Relaxed structures from a DFT study of the reaction SiF4(g) → SiF3* + F* (dissociative adsorption) at two bonded surface atoms (bare Si and bare Si) on otherwise H-covered Si(110)

They can include metastable forms, forms that only their symmetry keeps from distorting, and reference structures, such as a clean host or a free molecule. Many lattices were held, and may come from another functional. Learned potentials proposed many of the starting structures, and made any amorphous part.

A slab (4 F, 22 H and 61 Si atoms), relaxed in r2SCAN+rVV10 with the first 24 atoms held:
87
Lattice="11.5311 0 0 0 10.8716 0 0 0 27.5" pbc="T T F"
H 0 0.499 6
H 3.844 0.499 6
H 7.687 0.499 6
H 1.922 3.578 6
H 5.766 3.578 6
H 9.609 3.578 6
H 0 5.934 6
H 3.844 5.934 6
H 7.687 5.934 6
H 1.922 9.014 6
H 5.766 9.014 6
H 9.609 9.014 6
Si 0 1.359 7.217
Si 3.844 1.359 7.217
Si 7.687 1.359 7.217
Si 1.922 2.718 7.217
Si 5.766 2.718 7.217
Si 9.609 2.718 7.217
Si 0 6.795 7.217
Si 3.844 6.795 7.217
Si 7.687 6.795 7.217
Si 1.922 8.154 7.217
Si 5.766 8.154 7.217
Si 9.609 8.154 7.217
Si 7.685 0.005 9.127
Si 1.925 4.08 9.12
Si 5.768 4.073 9.136
Si 9.61 4.076 9.128
Si 0 5.434 9.125
Si 3.849 5.434 9.128
Si 7.689 5.432 9.129
Si 1.919 9.512 9.13
Si 5.77 9.513 9.127
Si 9.601 9.513 9.129
Si 3.843 10.863 9.124
Si 11.527 10.869 9.128
Si 3.851 1.367 11.037
Si 7.682 1.36 11.046
Si 11.528 1.362 11.041
Si 1.921 2.719 11.033
Si 9.604 2.719 11.046
Si 3.853 6.796 11.043
Si 11.525 6.807 11.031
Si 5.776 8.147 11.038
Si 1.928 8.151 11.047
Si 9.6 8.153 11.048
Si 5.767 2.732 11.074
Si 7.684 6.773 11.059
Si 1.9 4.133 12.907
Si 11.495 5.455 12.943
Si 0.008 0.002 12.958
Si 7.703 0.013 12.968
Si 5.721 4.028 13.048
Si 9.597 4.069 12.971
Si 3.846 5.446 12.967
Si 7.657 5.409 12.99
Si 1.915 9.506 12.971
Si 5.804 9.498 12.957
Si 9.613 9.515 12.964
Si 3.867 10.821 12.952
Si 4.04 1.733 14.426
Si 1.968 2.748 14.795
Si 0.053 1.379 14.855
Si 7.659 1.401 14.854
Si 9.63 2.689 14.872
Si 3.839 6.807 14.881
Si 7.685 6.796 14.887
Si 11.522 6.797 14.865
Si 1.912 8.137 14.877
Si 5.767 8.142 14.874
Si 9.605 8.143 14.871
Si 5.848 2.904 15.174
H 2.056 3.595 16.02
H 0.112 0.528 16.083
H 7.711 0.508 16.054
H 9.639 3.57 16.079
H 3.837 5.938 16.095
H 7.699 5.945 16.114
H 11.524 5.911 16.068
H 1.89 9.009 16.089
H 5.765 9.037 16.074
H 9.609 9.014 16.085
F 3.58 0.134 16.804
Si 4.056 0.794 18.148
F 5.613 0.849 18.175
F 3.45 2.227 18.255
F 3.544 10.793 19.336

A slab (4 F, 22 H and 61 Si atoms), relaxed in r2SCAN+rVV10 with the first 24 atoms held:
87
Lattice="11.5311 0 0 0 10.8716 0 0 0 27.5" pbc="T T F"
H 0 0.499 6
H 3.844 0.499 6
H 7.687 0.499 6
H 1.922 3.578 6
H 5.766 3.578 6
H 9.609 3.578 6
H 0 5.934 6
H 3.844 5.934 6
H 7.687 5.934 6
H 1.922 9.014 6
H 5.766 9.014 6
H 9.609 9.014 6
Si 0 1.359 7.217
Si 3.844 1.359 7.217
Si 7.687 1.359 7.217
Si 1.922 2.718 7.217
Si 5.766 2.718 7.217
Si 9.609 2.718 7.217
Si 0 6.795 7.217
Si 3.844 6.795 7.217
Si 7.687 6.795 7.217
Si 1.922 8.154 7.217
Si 5.766 8.154 7.217
Si 9.609 8.154 7.217
Si 3.846 -0.001 9.126
Si 7.686 0 9.128
Si 1.924 4.079 9.125
Si 5.766 4.078 9.135
Si 9.608 4.077 9.127
Si 0 5.432 9.126
Si 3.844 5.435 9.127
Si 7.688 5.434 9.125
Si 1.922 9.513 9.128
Si 5.766 9.512 9.13
Si 9.609 9.514 9.126
Si 0.001 10.87 9.127
Si 0.002 1.367 11.037
Si 3.848 1.365 11.04
Si 7.685 1.361 11.046
Si 1.924 2.72 11.041
Si 9.608 2.719 11.045
Si 0 6.787 11.042
Si 3.845 6.793 11.044
Si 7.688 6.792 11.041
Si 1.919 8.147 11.041
Si 5.767 8.149 11.047
Si 9.612 8.149 11.039
Si 5.767 2.726 11.066
Si 9.621 9.522 12.944
Si 3.844 10.849 12.937
Si 0.003 0.013 12.952
Si 1.924 4.074 12.961
Si 5.765 4.104 12.99
Si 9.611 4.072 12.967
Si 0 5.434 12.967
Si 3.834 5.448 12.973
Si 7.7 5.445 12.968
Si 1.911 9.514 12.95
Si 5.77 9.492 12.977
Si 7.689 10.859 12.951
Si 3.834 1.352 14.833
Si 7.7 1.341 14.865
Si 0.001 1.364 14.873
Si 1.92 2.709 14.875
Si 5.772 2.681 14.875
Si 9.609 2.703 14.877
Si 0.003 6.814 14.867
Si 3.825 6.819 14.877
Si 7.719 6.819 14.867
Si 5.772 8.128 14.901
Si 1.914 8.167 14.867
Si 9.625 8.17 14.854
F 3.854 0.398 16.142
H 0.003 0.484 16.079
H 7.684 0.477 16.081
H 1.933 3.583 16.084
H 9.594 3.572 16.092
H 3.752 5.934 16.075
H 7.812 5.942 16.066
H 11.526 5.949 16.085
H 1.907 9.044 16.074
H 5.776 9.015 16.101
H 9.625 9.043 16.066
Si 5.674 3.535 17.045
F 5.853 5.091 17.267
F 4.28 3.166 17.699
F 6.789 2.842 17.93

A slab (4 F, 22 H and 61 Si atoms), relaxed in r2SCAN+rVV10 with the first 24 atoms held:
87
Lattice="11.5311 0 0 0 10.8716 0 0 0 27.5" pbc="T T F"
H 0 0.499 6
H 3.844 0.499 6
H 7.687 0.499 6
H 1.922 3.578 6
H 5.766 3.578 6
H 9.609 3.578 6
H 0 5.934 6
H 3.844 5.934 6
H 7.687 5.934 6
H 1.922 9.014 6
H 5.766 9.014 6
H 9.609 9.014 6
Si 0 1.359 7.217
Si 3.844 1.359 7.217
Si 7.687 1.359 7.217
Si 1.922 2.718 7.217
Si 5.766 2.718 7.217
Si 9.609 2.718 7.217
Si 0 6.795 7.217
Si 3.844 6.795 7.217
Si 7.687 6.795 7.217
Si 1.922 8.154 7.217
Si 5.766 8.154 7.217
Si 9.609 8.154 7.217
Si 3.841 0.004 9.134
Si 11.53 -0.001 9.128
Si 1.924 4.071 9.128
Si 5.765 4.084 9.126
Si 9.613 4.079 9.127
Si 0.007 5.435 9.129
Si 3.839 5.435 9.127
Si 7.69 5.435 9.128
Si 1.921 9.517 9.127
Si 5.76 9.515 9.126
Si 9.608 9.514 9.127
Si 7.684 10.869 9.121
Si 0.004 1.355 11.047
Si 7.688 1.358 11.036
Si 1.926 2.716 11.047
Si 5.757 2.709 11.044
Si 9.613 2.712 11.038
Si 0.008 6.795 11.046
Si 3.833 6.802 11.039
Si 7.68 6.796 11.044
Si 9.614 8.14 11.034
Si 5.756 8.153 11.041
Si 3.842 1.346 11.071
Si 1.924 8.174 11.054
Si 7.71 10.822 12.913
Si 0.01 0.001 12.97
Si 3.887 0.043 13.036
Si 1.905 4.064 12.969
Si 5.736 4.129 12.965
Si 9.601 4.073 12.952
Si 7.692 5.438 12.965
Si 11.525 5.432 12.962
Si 3.801 5.456 12.962
Si 1.95 9.535 12.983
Si 5.767 9.505 12.962
Si 9.639 9.489 12.95
Si 5.573 2.354 14.452
Si 7.644 1.335 14.807
Si 11.512 1.382 14.869
Si 1.947 2.676 14.856
Si 9.563 2.699 14.851
Si 0.003 6.8 14.869
Si 3.838 6.816 14.881
Si 7.688 6.801 14.872
Si 5.771 8.144 14.873
Si 9.613 8.139 14.871
Si 1.915 8.156 14.884
Si 3.757 1.174 15.153
H 7.568 0.474 16.021
H 11.502 0.504 16.079
H 1.901 3.563 16.06
H 9.526 3.559 16.072
H 0.007 5.927 16.082
H 3.851 5.919 16.077
H 7.685 5.915 16.077
H 1.878 9.018 16.101
H 5.794 9.019 16.082
H 9.609 9.023 16.075
F 3.694 9.559 18.008
F 5.733 0.249 18.066
F 3.408 1.155 18.663
Si 4.354 10.784 18.718
F 4.597 10.409 20.217

A slab (4 F, 22 H and 61 Si atoms), relaxed in r2SCAN+rVV10 with the first 24 atoms held:
87
Lattice="11.5311 0 0 0 10.8716 0 0 0 27.5" pbc="T T F"
H 0 0.499 6
H 3.844 0.499 6
H 7.687 0.499 6
H 1.922 3.578 6
H 5.766 3.578 6
H 9.609 3.578 6
H 0 5.934 6
H 3.844 5.934 6
H 7.687 5.934 6
H 1.922 9.014 6
H 5.766 9.014 6
H 9.609 9.014 6
Si 0 1.359 7.217
Si 3.844 1.359 7.217
Si 7.687 1.359 7.217
Si 1.922 2.718 7.217
Si 5.766 2.718 7.217
Si 9.609 2.718 7.217
Si 0 6.795 7.217
Si 3.844 6.795 7.217
Si 7.687 6.795 7.217
Si 1.922 8.154 7.217
Si 5.766 8.154 7.217
Si 9.609 8.154 7.217
Si -0.001 0 9.128
Si 3.842 0.004 9.134
Si 1.924 4.071 9.128
Si 5.766 4.083 9.127
Si 9.614 4.078 9.128
Si 0.008 5.434 9.129
Si 3.839 5.435 9.127
Si 7.691 5.434 9.128
Si 1.921 9.517 9.128
Si 5.761 9.516 9.126
Si 9.609 9.514 9.126
Si 7.685 10.87 9.122
Si 0.005 1.354 11.048
Si 7.689 1.357 11.039
Si 1.925 2.715 11.046
Si 5.758 2.709 11.045
Si 9.613 2.713 11.041
Si 0.007 6.794 11.047
Si 3.833 6.804 11.036
Si 7.682 6.797 11.043
Si 9.615 8.142 11.033
Si 5.758 8.154 11.04
Si 3.842 1.346 11.071
Si 1.923 8.173 11.055
Si 7.71 10.82 12.917
Si 0.012 0 12.971
Si 3.887 0.038 13.033
Si 1.906 4.065 12.967
Si 5.74 4.135 12.962
Si 9.603 4.074 12.955
Si 7.696 5.442 12.965
Si 11.528 5.435 12.965
Si 3.803 5.455 12.956
Si 1.951 9.533 12.986
Si 5.767 9.502 12.963
Si 9.641 9.489 12.951
Si 5.576 2.362 14.444
Si 7.642 1.339 14.808
Si 11.513 1.382 14.871
Si 1.946 2.678 14.853
Si 9.565 2.699 14.854
Si 0.006 6.803 14.874
Si 3.843 6.808 14.874
Si 7.691 6.803 14.874
Si 5.77 8.142 14.875
Si 9.615 8.141 14.872
Si 1.924 8.154 14.889
Si 3.76 1.182 15.136
H 7.552 0.487 16.03
H 11.508 0.505 16.081
H 1.906 3.562 16.06
H 9.53 3.559 16.075
H 0.009 5.928 16.086
H 3.854 5.906 16.067
H 7.689 5.914 16.077
H 1.912 9.012 16.112
H 5.776 9.013 16.086
H 9.611 9.029 16.074
F 5.233 10.69 18.182
F 4.606 2.301 18.319
F 2.771 0.512 18.451
Si 4.251 0.858 18.807
F 4.409 0.81 20.363

A slab (4 F, 22 H and 61 Si atoms), relaxed in r2SCAN+rVV10 with the first 24 atoms held:
87
Lattice="11.5311 0 0 0 10.8716 0 0 0 27.5" pbc="T T F"
H 0 0.499 6
H 3.844 0.499 6
H 7.687 0.499 6
H 1.922 3.578 6
H 5.766 3.578 6
H 9.609 3.578 6
H 0 5.934 6
H 3.844 5.934 6
H 7.687 5.934 6
H 1.922 9.014 6
H 5.766 9.014 6
H 9.609 9.014 6
Si 0 1.359 7.217
Si 3.844 1.359 7.217
Si 7.687 1.359 7.217
Si 1.922 2.718 7.217
Si 5.766 2.718 7.217
Si 9.609 2.718 7.217
Si 0 6.795 7.217
Si 3.844 6.795 7.217
Si 7.687 6.795 7.217
Si 1.922 8.154 7.217
Si 5.766 8.154 7.217
Si 9.609 8.154 7.217
Si 3.842 0.004 9.135
Si 1.925 4.072 9.127
Si 5.766 4.085 9.123
Si 9.615 4.079 9.128
Si 0.009 5.435 9.129
Si 3.84 5.436 9.127
Si 7.691 5.435 9.129
Si 1.921 9.517 9.128
Si 5.761 9.515 9.127
Si 9.609 9.513 9.126
Si -0.001 10.87 9.127
Si 7.686 10.868 9.121
Si 0.006 1.355 11.045
Si 7.689 1.357 11.035
Si 1.927 2.715 11.044
Si 5.758 2.71 11.037
Si 9.614 2.712 11.039
Si 0.01 6.796 11.048
Si 3.833 6.803 11.039
Si 7.681 6.795 11.046
Si 9.614 8.139 11.033
Si 5.757 8.153 11.043
Si 3.844 1.345 11.072
Si 1.926 8.177 11.057
Si 9.645 9.491 12.948
Si 7.711 10.818 12.914
Si 0.013 0.002 12.968
Si 3.892 0.049 13.045
Si 1.907 4.062 12.966
Si 5.74 4.127 12.955
Si 9.604 4.074 12.953
Si 7.694 5.439 12.969
Si 11.529 5.433 12.964
Si 3.805 5.45 12.957
Si 1.956 9.539 12.987
Si 5.767 9.502 12.966
Si 5.567 2.348 14.434
Si 7.642 1.337 14.8
Si 11.514 1.384 14.867
Si 1.951 2.675 14.852
Si 9.563 2.699 14.851
Si 0.009 6.803 14.871
Si 3.844 6.808 14.874
Si 7.698 6.805 14.876
Si 5.774 8.139 14.879
Si 9.62 8.144 14.868
Si 1.925 8.155 14.884
Si 3.761 1.17 15.173
H 7.554 0.489 16.026
H 1.896 3.57 16.05
H 11.504 0.505 16.077
H 9.523 3.557 16.074
H 0.011 5.932 16.086
H 3.843 5.913 16.073
H 7.714 5.929 16.085
H 1.911 9.006 16.111
H 5.777 9.009 16.093
H 9.615 9.029 16.073
F 5.97 3.926 16.874
F 3.863 3.282 18.167
Si 5.42 3.337 18.222
F 6.013 1.911 18.434
F 5.868 4.268 19.391
